Relaxed crystal structures

MgB2O4 (C2/c), relaxed in r2SCAN:
{"group": "C2/c", "cell": {"a": 11.733, "b": 4.304, "c": 5.624, "beta": 106.9}, "sites": [["Mg", "4e", 0, 0.3814, 0.25], ["B", "8f", 0.1915, 0.8242, 0.1995], ["O", "8f", 0.0832, 0.7082, 0.1039], ["O", "8f", 0.2047, 0.1468, 0.2221]]}

Li2B4O7 (C2), relaxed in r2SCAN:
{"group": "C2", "cell": {"a": 17.561, "b": 4.346, "c": 3.301, "beta": 94.09}, "sites": [["Li", "4c", 0.2312, 0.22, 0.7355], ["B", "4c", 0.0667, 0.1781, 0.8873], ["B", "4c", 0.1377, 0.6883, 0.7908], ["O", "2a", 0, 0.3026, 0], ["O", "4c", 0.0765, 0.8683, 0.8796], ["O", "4c", 0.1248, 0.3667, 0.7803], ["O", "4c", 0.208, 0.7807, 0.7307]]}

LiB2O3 (P-1), relaxed in r2SCAN:
{"group": "P-1", "cell": {"a": 8.528, "b": 4.325, "c": 3.319, "alpha": 88.85, "beta": 84.81, "gamma": 102.8}, "sites": [["Li", "2i", 0.4592, 0.2045, 0.753], ["B", "2i", 0.1013, 0.9888, 0.9856], ["B", "2i", 0.2633, 0.5749, 0.8964], ["O", "2i", 0.1371, 0.7022, 1.0564], ["O", "2i", 0.2307, 0.2408, 0.8873], ["O", "2i", 0.412, 0.731, 0.769]]}
